Relaxed structures from a DFT study of the reaction O-H* + O-HfBr3* → (O)2HfBr2* + HBr (later ligand exchange; following O-H* + HfBr4 → O-HfBr3* + HBr; the grafted Hf is bonded to two O and one OH of the surface) on hydroxylated monoclinic HfO2(-111), with 2.3 terminal OH and 2.3 bridging OH per nm²

They can include metastable forms and reference structures, such as a clean host or a free molecule. Learned potentials proposed many of the starting structures, and made any amorphous part.

A slab (Br2H10Hf37O78), relaxed in r2SCAN+rVV10 with the first 45 atoms held:
127
Lattice="11.8704 0 0 -4.9449 11.0328 0 0 0 27.5" pbc="T T F"
H 5.751 0.775 6.004
H 0.148 4.439 6
H 6.411 8.122 6.001
O 6.536 0.742 6.556
O 0.933 4.409 6.553
O 7.196 8.091 6.554
H 7.313 2.317 6.789
H 1.708 5.995 6.787
H -3.897 9.674 6.787
O 7.827 3.063 7.194
O 2.221 6.74 7.193
O -3.384 10.418 7.194
O 10.59 0.437 7.717
O 4.985 4.115 7.717
O -0.62 7.793 7.717
O 4.18 0.523 7.891
O -1.425 4.201 7.891
O 4.84 7.878 7.891
O 1.743 1.992 8.309
Hf 9.5 2.307 8.263
O 8.008 5.67 8.308
Hf 3.895 5.984 8.263
O 2.403 9.348 8.307
Hf -1.71 9.662 8.263
Hf 6.26 0.164 8.485
O 8.253 0.694 8.528
Hf 3.756 2.563 8.468
Hf 0.655 3.841 8.484
O 2.648 4.372 8.528
Hf -1.849 6.241 8.467
Hf 6.92 7.519 8.484
O -2.957 8.05 8.527
Hf 4.416 9.918 8.467
Hf 0.508 0.409 8.787
Hf 6.774 4.087 8.787
Hf 1.168 7.764 8.787
O 5.817 2.115 9.188
O 0.213 5.793 9.187
O 6.478 9.47 9.187
O -0.555 2.245 9.378
O 5.71 5.923 9.378
O 0.105 9.6 9.378
O 8.502 3.201 9.728
O 2.897 6.879 9.728
O -2.708 10.556 9.728
O 3.694 2.759 10.437
O -1.899 6.456 10.434
O 4.359 10.127 10.434
O 6.61 0.149 10.785
O 1.01 3.83 10.789
O 7.28 7.514 10.794
O 0.195 0.293 10.932
O 6.472 3.975 10.946
O 0.864 7.653 10.933
Hf 5.479 1.988 11.315
Hf -0.112 5.65 11.296
Hf 6.151 9.339 11.301
Hf -0.277 2.282 11.527
Hf 6.005 5.958 11.546
Hf 0.4 9.627 11.529
O 4.232 0.402 11.636
O -1.389 4.09 11.595
O 4.885 7.771 11.601
O 9.616 1.677 11.676
O 4.029 5.36 11.682
Hf 2.911 7.173 11.746
O -1.577 9.038 11.686
Hf -2.691 10.848 11.744
Hf 8.507 3.487 11.762
Hf 8.35 0.117 11.991
Hf 2.771 3.798 11.997
Hf -2.844 7.472 11.991
O 1.745 1.783 12.327
O 8.054 5.468 12.347
O 2.423 9.153 12.341
O 7.219 1.939 12.524
O 1.637 5.635 12.507
O -3.955 9.327 12.514
O -1.049 6.677 12.85
O 4.536 2.982 12.872
O 5.183 10.35 12.851
O -0.305 2.558 13.56
O 6.03 6.259 13.556
O 0.382 9.831 13.593
O 8.81 3.523 13.935
O 3.196 7.23 13.903
O -2.363 10.944 13.981
O 2.406 3.653 14.069
O -3.168 7.334 14.087
O 3.031 10.993 14.099
Hf 1.388 1.674 14.447
Hf 7.747 5.356 14.502
Hf 2.168 9.004 14.506
O -0.013 5.05 14.741
O 6.273 8.744 14.728
Hf 7.573 1.917 14.824
Hf 1.984 5.606 14.801
Hf -1.107 6.856 14.817
Hf -3.622 9.277 14.82
Hf 5.141 10.561 14.815
O 5.454 1.386 14.864
Hf 4.489 3.265 14.886
O 6.497 3.767 14.911
O 0.226 0.069 14.956
Hf 5.023 7.153 15.025
O 0.909 7.429 15.03
Hf -0.564 10.71 15.033
Hf -1.259 3.445 15.078
O 4.088 5.281 15.246
O 9.65 1.531 15.326
O -1.546 8.89 15.428
O -2.339 5.33 15.584
O 3.939 9.003 15.575
O 2.952 1.874 15.82
O 0.403 2.64 16.083
O 6.681 6.371 16.087
O 1.125 10.021 16.119
H 7.188 7.101 16.524
H 1.65 10.73 16.547
O 1.876 4.936 16.705
O 7.947 8.716 16.737
O 7.394 1.533 16.764
Hf 1.984 3.133 17.243
H 6.637 1.851 17.272
H -3.17 8.685 17.333
Br 4.638 3.348 17.809
Br 1.099 2.627 19.527

A slab (Br2H10Hf37O78), relaxed in r2SCAN+rVV10 with the first 45 atoms held:
127
Lattice="11.8704 0 0 -4.9449 11.0328 0 0 0 27.5" pbc="T T F"
H 5.751 0.775 6.004
H 0.148 4.439 6
H 6.411 8.122 6.001
O 6.536 0.742 6.556
O 0.933 4.409 6.553
O 7.196 8.091 6.554
H 7.313 2.317 6.789
H 1.708 5.995 6.787
H -3.897 9.674 6.787
O 7.827 3.063 7.194
O 2.221 6.74 7.193
O -3.384 10.418 7.194
O 10.59 0.437 7.717
O 4.985 4.115 7.717
O -0.62 7.793 7.717
O 4.18 0.523 7.891
O -1.425 4.201 7.891
O 4.84 7.878 7.891
O 1.743 1.992 8.309
Hf 9.5 2.307 8.263
O 8.008 5.67 8.308
Hf 3.895 5.984 8.263
O 2.403 9.348 8.307
Hf -1.71 9.662 8.263
Hf 6.26 0.164 8.485
O 8.253 0.694 8.528
Hf 3.756 2.563 8.468
Hf 0.655 3.841 8.484
O 2.648 4.372 8.528
Hf -1.849 6.241 8.467
Hf 6.92 7.519 8.484
O -2.957 8.05 8.527
Hf 4.416 9.918 8.467
Hf 0.508 0.409 8.787
Hf 6.774 4.087 8.787
Hf 1.168 7.764 8.787
O 5.817 2.115 9.188
O 0.213 5.793 9.187
O 6.478 9.47 9.187
O -0.555 2.245 9.378
O 5.71 5.923 9.378
O 0.105 9.6 9.378
O 8.502 3.201 9.728
O 2.897 6.879 9.728
O -2.708 10.556 9.728
O 3.698 2.766 10.435
O -1.899 6.466 10.436
O 4.362 10.13 10.433
O 6.611 0.149 10.784
O 1.011 3.835 10.788
O 7.285 7.513 10.796
O 0.194 0.293 10.933
O 6.473 3.977 10.946
O 0.862 7.654 10.933
Hf 5.48 1.987 11.313
Hf -0.115 5.653 11.295
Hf 6.157 9.336 11.296
Hf -0.274 2.285 11.527
Hf 6.007 5.96 11.547
Hf 0.399 9.629 11.531
O 4.228 0.403 11.622
O -1.391 4.09 11.582
O 4.887 7.768 11.588
O 9.621 1.671 11.688
O 4.035 5.362 11.69
Hf 2.912 7.174 11.744
O -1.578 9.04 11.701
Hf -2.693 10.848 11.746
Hf 8.509 3.483 11.76
Hf 8.348 0.114 11.987
Hf 2.772 3.801 11.994
Hf -2.847 7.476 12.008
O 1.748 1.788 12.319
O 8.056 5.467 12.349
O 2.425 9.151 12.336
O 7.22 1.939 12.52
O 1.637 5.64 12.507
O -3.961 9.328 12.52
O 4.535 2.977 12.871
O -1.059 6.666 12.853
O 5.174 10.311 12.853
O -0.294 2.587 13.555
O 6.046 6.293 13.561
O 0.404 9.868 13.588
O 8.819 3.521 13.931
O 3.213 7.234 13.899
O -2.35 10.963 13.986
O 2.416 3.664 14.063
O -3.183 7.335 14.115
O 3.038 10.998 14.096
Hf 1.398 1.691 14.44
Hf 7.764 5.349 14.491
Hf 2.171 9.007 14.5
Hf 7.576 1.919 14.823
O -0.003 5.048 14.758
Hf 1.991 5.609 14.802
Hf -1.104 6.854 14.82
Hf -3.592 9.312 14.844
Hf 5.142 10.568 14.806
O 0.213 0.096 14.873
O 5.461 1.39 14.878
Hf 4.496 3.267 14.885
O 6.501 3.77 14.89
O 6.297 8.756 14.856
Hf 5.023 7.158 15.027
O 0.921 7.429 15.013
Hf -0.557 10.707 15.044
Hf -1.251 3.446 15.082
O 9.657 1.53 15.328
O 4.1 5.291 15.252
O -1.505 8.865 15.345
O -2.34 5.319 15.588
O 3.934 9.004 15.575
O 2.962 1.894 15.818
O 0.41 2.635 16.086
O 6.68 6.323 16.107
O 1.134 10.015 16.121
H 1.658 10.716 16.559
O 1.887 4.934 16.704
H 7.21 6.913 16.661
O 7.411 1.562 16.768
O -3.658 9.226 16.823
Hf 1.994 3.131 17.245
H 6.649 1.873 17.273
H 7.491 9.516 17.385
Br 4.65 3.367 17.813
Br 1.096 2.617 19.525

A slab (Br2H10Hf37O78), relaxed in r2SCAN+rVV10 with the first 45 atoms held:
127
Lattice="11.8704 0 0 -4.9449 11.0328 0 0 0 27.5" pbc="T T F"
H 5.751 0.775 6.004
H 0.148 4.439 6
H 6.411 8.122 6.001
O 6.536 0.742 6.556
O 0.933 4.409 6.553
O 7.196 8.091 6.554
H 7.313 2.317 6.789
H 1.708 5.995 6.787
H -3.897 9.674 6.787
O 7.827 3.063 7.194
O 2.221 6.74 7.193
O -3.384 10.418 7.194
O 10.59 0.437 7.717
O 4.985 4.115 7.717
O -0.62 7.793 7.717
O 4.18 0.523 7.891
O -1.425 4.201 7.891
O 4.84 7.878 7.891
O 1.743 1.992 8.309
Hf 9.5 2.307 8.263
O 8.008 5.67 8.308
Hf 3.895 5.984 8.263
O 2.403 9.348 8.307
Hf -1.71 9.662 8.263
Hf 6.26 0.164 8.485
O 8.253 0.694 8.528
Hf 3.756 2.563 8.468
Hf 0.655 3.841 8.484
O 2.648 4.372 8.528
Hf -1.849 6.241 8.467
Hf 6.92 7.519 8.484
O -2.957 8.05 8.527
Hf 4.416 9.918 8.467
Hf 0.508 0.409 8.787
Hf 6.774 4.087 8.787
Hf 1.168 7.764 8.787
O 5.817 2.115 9.188
O 0.213 5.793 9.187
O 6.478 9.47 9.187
O -0.555 2.245 9.378
O 5.71 5.923 9.378
O 0.105 9.6 9.378
O 8.502 3.201 9.728
O 2.897 6.879 9.728
O -2.708 10.556 9.728
O 3.684 2.73 10.427
O -1.909 6.448 10.434
O 4.367 10.121 10.435
O 6.61 0.144 10.786
O 0.994 3.82 10.779
O 7.284 7.522 10.808
O 0.2 0.294 10.928
O 6.468 3.969 10.937
O 0.86 7.66 10.935
Hf 5.486 1.972 11.294
Hf -0.12 5.651 11.29
Hf 6.16 9.343 11.306
Hf -0.282 2.269 11.537
Hf 6.005 5.957 11.542
O 4.236 0.401 11.645
O -1.388 4.08 11.63
O 4.896 7.772 11.618
Hf 0.398 9.626 11.582
O 9.61 1.675 11.672
O 4.025 5.363 11.65
Hf 2.909 7.178 11.741
O -1.577 9.039 11.702
Hf -2.676 10.856 11.749
Hf 8.5 3.481 11.758
Hf 2.756 3.816 11.943
Hf 8.349 0.11 11.985
Hf -2.846 7.475 12.004
O 1.74 1.776 12.347
O 8.041 5.455 12.344
O 2.447 9.149 12.334
O 7.204 1.932 12.528
O 1.627 5.651 12.476
O -3.933 9.354 12.536
O 4.545 3.01 12.823
O -1.062 6.659 12.839
O 5.2 10.368 12.843
O -0.305 2.497 13.589
O 5.988 6.192 13.562
O 0.402 9.82 13.63
O 8.771 3.487 13.93
O 3.204 7.193 13.906
O 2.388 3.688 13.974
O 2.627 0.008 14.093
O -3.216 7.3 14.076
O 3.053 10.994 14.081
Hf 1.421 1.711 14.475
Hf 7.731 5.349 14.5
Hf 2.159 8.99 14.496
O -0.01 5 14.737
O 6.28 8.739 14.688
Hf 7.521 1.879 14.831
Hf 4.496 3.296 14.781
Hf 1.977 5.594 14.8
Hf -1.116 6.822 14.798
Hf -3.603 9.288 14.841
Hf 5.155 10.557 14.803
O 5.399 1.391 14.898
O 0.234 0.088 14.964
O 6.496 3.749 14.993
Hf 5.027 7.155 15.026
O 0.907 7.393 15.013
Hf -1.313 3.431 15.05
Hf -0.554 10.651 15.227
O 4.077 5.26 15.335
O -1.541 8.795 15.274
O 9.605 1.544 15.401
O -2.354 5.292 15.573
O 3.963 9 15.556
O 2.99 2.311 15.904
O 6.678 6.37 16.082
O 1.219 9.964 16.116
O 0.302 2.617 16.157
H 7.202 7.106 16.507
H 1.681 10.712 16.576
O 7.288 1.297 16.748
O 1.849 4.956 16.732
O 7.929 8.629 16.708
H 8.069 1.284 17.308
Hf 1.801 3.164 17.279
H -3.26 8.802 17.369
Br -1.711 10.923 17.644
Br 1.507 2.97 19.769

A slab (Br2H10Hf37O78), relaxed in r2SCAN+rVV10 with the first 45 atoms held:
127
Lattice="11.8704 0 0 -4.9449 11.0328 0 0 0 27.5" pbc="T T F"
H 5.751 0.775 6.004
H 0.148 4.439 6
H 6.411 8.122 6.001
O 6.536 0.742 6.556
O 0.933 4.409 6.553
O 7.196 8.091 6.554
H 7.313 2.317 6.789
H 1.708 5.995 6.787
H -3.897 9.674 6.787
O 7.827 3.063 7.194
O 2.221 6.74 7.193
O -3.384 10.418 7.194
O 10.59 0.437 7.717
O 4.985 4.115 7.717
O -0.62 7.793 7.717
O 4.18 0.523 7.891
O -1.425 4.201 7.891
O 4.84 7.878 7.891
O 1.743 1.992 8.309
Hf 9.5 2.307 8.263
O 8.008 5.67 8.308
Hf 3.895 5.984 8.263
O 2.403 9.348 8.307
Hf -1.71 9.662 8.263
Hf 6.26 0.164 8.485
O 8.253 0.694 8.528
Hf 3.756 2.563 8.468
Hf 0.655 3.841 8.484
O 2.648 4.372 8.528
Hf -1.849 6.241 8.467
Hf 6.92 7.519 8.484
O -2.957 8.05 8.527
Hf 4.416 9.918 8.467
Hf 0.508 0.409 8.787
Hf 6.774 4.087 8.787
Hf 1.168 7.764 8.787
O 5.817 2.116 9.188
O 0.213 5.793 9.187
O 6.478 9.47 9.187
O -0.556 2.245 9.378
O 5.71 5.923 9.378
O 0.104 9.6 9.378
O 8.502 3.201 9.728
O 2.897 6.879 9.728
O -2.708 10.556 9.728
O 3.695 2.763 10.439
O -1.9 6.453 10.434
O 4.359 10.12 10.433
O 6.608 0.151 10.784
O 1.01 3.831 10.791
O 7.28 7.511 10.793
O 0.196 0.293 10.931
O 6.472 3.974 10.946
O 0.863 7.653 10.933
Hf 5.476 1.99 11.318
Hf -0.111 5.65 11.296
Hf 6.152 9.337 11.299
Hf -0.276 2.281 11.524
Hf 6.004 5.956 11.547
Hf 0.398 9.628 11.531
O 4.229 0.404 11.632
O -1.388 4.09 11.599
O 4.886 7.771 11.607
O 9.614 1.677 11.667
O 4.029 5.362 11.683
Hf 2.91 7.175 11.748
O -1.579 9.037 11.685
Hf -2.691 10.848 11.745
Hf 8.508 3.486 11.761
Hf 8.351 0.115 11.981
Hf 2.774 3.797 12.003
Hf -2.844 7.47 11.991
O 1.745 1.785 12.326
O 2.419 9.155 12.341
O 8.054 5.465 12.351
O 7.219 1.938 12.529
O 1.638 5.636 12.508
O -3.957 9.324 12.513
O -1.05 6.68 12.848
O 5.19 10.356 12.845
O 4.538 2.985 12.881
O -0.318 2.538 13.56
O 6.028 6.251 13.558
O 0.377 9.844 13.591
O 8.807 3.509 13.933
O 3.192 7.237 13.908
O -2.372 10.938 13.976
O 2.403 3.651 14.074
O -3.172 7.331 14.087
O 3.049 10.999 14.08
Hf 1.39 1.671 14.446
Hf 7.745 5.352 14.504
Hf 2.155 9.015 14.513
O -0.017 5.05 14.73
O 6.264 8.748 14.719
Hf 7.558 1.908 14.812
Hf 1.982 5.608 14.799
Hf -1.11 6.858 14.814
Hf -3.624 9.278 14.814
Hf 5.139 10.563 14.809
O 5.468 1.386 14.853
Hf 4.49 3.262 14.907
O 6.506 3.762 14.945
O 0.22 0.07 14.962
Hf 5.019 7.155 15.021
O 0.903 7.43 15.024
Hf -0.567 10.716 15.044
Hf -1.255 3.446 15.071
O 4.086 5.283 15.242
O 9.634 1.55 15.391
O -1.554 8.891 15.422
O -2.342 5.325 15.583
O 3.936 9.016 15.576
O 2.958 1.859 15.811
O 0.409 2.643 16.073
O 6.68 6.378 16.084
O 1.107 10.019 16.109
H 7.185 7.11 16.518
H 1.609 10.783 16.514
O 7.309 1.261 16.71
O 1.861 4.945 16.701
O 7.939 8.719 16.733
Hf 1.989 3.144 17.243
H 8.073 1.236 17.292
H -3.178 8.689 17.329
Br 4.606 3.347 17.799
Br 1.041 2.652 19.508

A slab (Br2H10Hf37O78), relaxed in r2SCAN+rVV10 with the first 45 atoms held:
127
Lattice="11.8704 0 0 -4.9449 11.0328 0 0 0 27.5" pbc="T T F"
H 5.751 0.775 6.004
H 0.148 4.439 6
H 6.411 8.122 6.001
O 6.536 0.742 6.556
O 0.933 4.409 6.553
O 7.196 8.091 6.554
H 7.313 2.317 6.789
H 1.708 5.995 6.787
H -3.897 9.674 6.787
O 7.827 3.063 7.194
O 2.221 6.74 7.193
O -3.384 10.418 7.194
O 10.59 0.437 7.717
O 4.985 4.115 7.717
O -0.62 7.793 7.717
O 4.18 0.523 7.891
O -1.425 4.201 7.891
O 4.84 7.878 7.891
O 1.743 1.992 8.309
Hf 9.5 2.307 8.263
O 8.008 5.67 8.308
Hf 3.895 5.984 8.263
O 2.403 9.348 8.307
Hf -1.71 9.662 8.263
Hf 6.26 0.164 8.485
O 8.253 0.694 8.528
Hf 3.756 2.563 8.468
Hf 0.655 3.841 8.484
O 2.648 4.372 8.528
Hf -1.849 6.241 8.467
Hf 6.92 7.519 8.484
O -2.957 8.05 8.527
Hf 4.416 9.918 8.467
Hf 0.508 0.409 8.787
Hf 6.774 4.087 8.787
Hf 1.168 7.764 8.787
O 5.817 2.115 9.188
O 0.213 5.793 9.187
O 6.478 9.47 9.187
O -0.555 2.245 9.378
O 5.71 5.923 9.378
O 0.105 9.6 9.378
O 8.502 3.201 9.728
O 2.897 6.879 9.728
O -2.708 10.556 9.728
O 3.702 2.779 10.435
O -1.895 6.453 10.435
O 4.365 10.145 10.432
O 6.616 0.16 10.777
O 1.014 3.839 10.796
O 7.281 7.513 10.791
O 0.197 0.297 10.934
O 6.465 3.976 10.946
O 0.867 7.644 10.946
Hf 5.489 1.979 11.305
Hf -0.115 5.65 11.293
Hf 6.152 9.346 11.295
Hf -0.286 2.283 11.529
Hf 5.999 5.961 11.542
Hf 0.409 9.635 11.536
O 4.228 0.403 11.578
O -1.39 4.091 11.594
O 4.877 7.775 11.567
O 9.617 1.683 11.686
O 4.022 5.356 11.715
O -1.567 9.028 11.698
Hf 8.501 3.488 11.758
Hf 2.913 7.204 11.757
Hf -2.676 10.842 11.753
Hf 8.343 0.117 12.005
Hf 2.778 3.776 11.995
Hf -2.845 7.473 11.987
O 1.744 1.79 12.319
O 8.051 5.471 12.344
O 2.427 9.178 12.329
O 7.218 1.948 12.518
O -3.955 9.322 12.507
O 1.632 5.617 12.55
O 5.184 10.347 12.845
O 4.506 2.915 12.882
O -1.048 6.648 12.86
O 6.02 6.306 13.538
O -0.296 2.564 13.577
O 0.398 9.934 13.567
O 8.823 3.519 13.933
O 3.195 7.238 13.887
O -2.358 10.946 13.96
O 8.003 0.013 14.124
O 2.433 3.625 14.116
O -3.172 7.34 14.076
Hf 1.406 1.642 14.416
Hf 7.751 5.395 14.491
Hf 2.116 9.085 14.59
O 6.44 3.848 14.703
Hf 1.987 5.627 14.695
O 6.286 8.758 14.725
Hf 7.587 1.992 14.847
O 0.019 5.034 14.838
Hf -1.102 6.863 14.822
Hf -3.596 9.295 14.802
Hf 5.146 10.556 14.809
Hf 4.524 3.285 14.874
O 0.233 0.082 14.961
O 5.513 1.467 15.026
Hf 5.015 7.192 15.004
O 0.917 7.395 15.007
Hf -1.279 3.438 15.089
Hf -0.464 10.694 15.148
O 4.018 5.325 15.325
O 9.691 1.509 15.368
O -1.551 8.878 15.405
O -2.332 5.341 15.566
O 3.956 9.007 15.58
O 2.94 1.744 15.878
O 1.085 9.948 16.043
O 0.431 2.659 16.113
O 6.67 6.383 16.072
H 7.178 7.113 16.507
O 7.688 2.609 16.719
O 7.956 8.731 16.725
O 1.895 4.897 16.854
Hf 2.009 2.87 17.259
H 2.695 5.275 17.25
H -3.154 8.693 17.31
H 8.248 2.185 17.372
Br 4.562 3.43 17.84
Br 1.255 1.866 19.41
